Relaxed structures: Cmc21 MoP2(010) on I41/amd GdVO4(110)

2 cells of MoP2(010) on 1 of GdVO4(110), with [101] along [1-1-1]; the film is strained by +1.4% and +0.1% in the plane and −0.3% along its normal. The learned potential PET-MAD placed the film on the substrate, for up to three pairs of terminations. DFT then relaxed up to 6 Å on each side of the interface, with the rest of the substrate held and the rest of the film rigid, and the same atoms of each slab alone.

The interface (8 Gd, 12 Mo, 32 O, 24 P and 8 V atoms), relaxed in r2SCAN+rVV10:
84
Lattice="5.9665 0 0 -2.6229 5.3591 0 0 0 50.4" pbc="T T F"
O 4.64 1.228 7.146
O -1.287 4.131 7.139
V -1.312 2.681 8.009
Gd 2.981 0.001 8.237
O 3.217 2.307 8.957
O 0.118 3.055 8.966
O 1.381 0.425 9.706
O 1.958 4.939 9.711
V 0 0.001 10.622
Gd 1.672 2.68 10.57
O -0.196 1.412 11.543
O 3.544 3.944 11.537
O 2.791 1.422 12.168
O 0.555 3.936 12.17
V 2.983 0 13.096
Gd -1.311 2.68 13.096
O 4.351 0.434 14.027
O -1.007 4.925 14.027
O 0.304 2.246 14.697
O 3.039 3.113 14.697
Gd 0 0 15.627
V 1.672 2.68 15.627
O 1.883 1.261 16.558
O 1.46 4.098 16.558
O 4.867 1.261 17.228
O -1.523 4.099 17.228
Gd 2.983 0 18.158
V -1.311 2.68 18.158
O 3.288 2.246 19.089
O 0.056 3.113 19.089
O 1.367 0.434 19.759
O 1.976 4.925 19.759
V 0 0 20.689
Gd 1.672 2.68 20.689
O -0.198 1.41 21.639
O 3.562 3.934 21.6
O 2.79 1.405 22.27
O 0.591 3.926 22.348
V 2.962 0.009 23.227
Gd -1.314 2.685 23.203
O -1.061 4.951 24.117
O 4.277 0.495 24.219
O 2.904 3.292 24.625
O 0.212 2.233 24.931
Gd 5.935 0.018 25.699
V 1.696 2.715 25.664
O 2.203 1.139 26.411
O 1.533 3.978 26.779
P -1.395 3.638 27.69
P 2.905 0.997 27.907
Mo 0.682 4.232 28.925
Mo 4.964 1.536 28.963
P 3.209 4.577 29.119
P 1.426 1.857 29.19
P 3.634 0.523 30.726
P -0.667 3.212 30.726
Mo 1.16 0.205 30.975
Mo 2.826 2.892 30.964
P 0.699 2.363 32.172
P 2.373 5.034 32.172
P 3.67 2.351 33.282
P -0.624 5.031 33.282
Mo 4.139 0.22 34.466
Mo -0.155 2.899 34.466
P 0.639 0.549 34.73
P 2.311 3.229 34.73
P 4.459 1.889 36.284
P 0.165 4.568 36.284
Mo 1.992 1.556 36.548
Mo 3.664 4.236 36.548
P -0.147 1.012 37.73
P 1.525 3.692 37.73
P 2.858 1 38.841
P -1.437 3.679 38.841
Mo 4.973 1.543 40.032
Mo 0.679 4.223 40.032
P 1.48 1.862 40.262
P 3.152 4.541 40.262
P 3.627 0.52 41.937
P -0.667 3.199 41.937
Mo 1.145 0.21 41.986
Mo 2.817 2.89 41.986
P 0.785 2.289 43.309
P 2.457 4.969 43.309

The strained slab of Cmc21 MoP2(010) alone (12 Mo and 24 P atoms), relaxed in r2SCAN+rVV10:
36
Lattice="5.9665 0 0 -2.6229 5.3591 0 0 0 28.8" pbc="T T F"
P 2.902 0.999 6.626
P -1.393 3.679 6.626
Mo 4.937 1.591 7.865
Mo 0.642 4.271 7.865
P 1.465 1.897 8.026
P 3.136 4.576 8.026
P 3.62 0.551 9.638
P -0.675 3.231 9.638
Mo 1.143 0.235 9.855
Mo 2.815 2.915 9.855
P 0.691 2.381 11.067
P 2.362 5.06 11.067
P 3.656 2.38 12.174
P -0.639 5.059 12.174
Mo 4.125 0.248 13.357
Mo -0.169 2.928 13.357
P 0.625 0.578 13.622
P 2.297 3.257 13.622
P 4.445 1.917 15.176
P 0.15 4.597 15.176
Mo 1.978 1.585 15.44
Mo 3.65 4.264 15.44
P -0.161 1.041 16.622
P 1.51 3.721 16.622
P 2.843 1.029 17.732
P -1.451 3.708 17.732
Mo 4.959 1.572 18.924
Mo 0.665 4.252 18.924
P 1.466 1.89 19.154
P 3.138 4.57 19.154
P 3.613 0.548 20.829
P -0.682 3.228 20.829
Mo 1.131 0.239 20.877
Mo 2.803 2.919 20.877
P 0.771 2.318 22.201
P 2.443 4.998 22.201
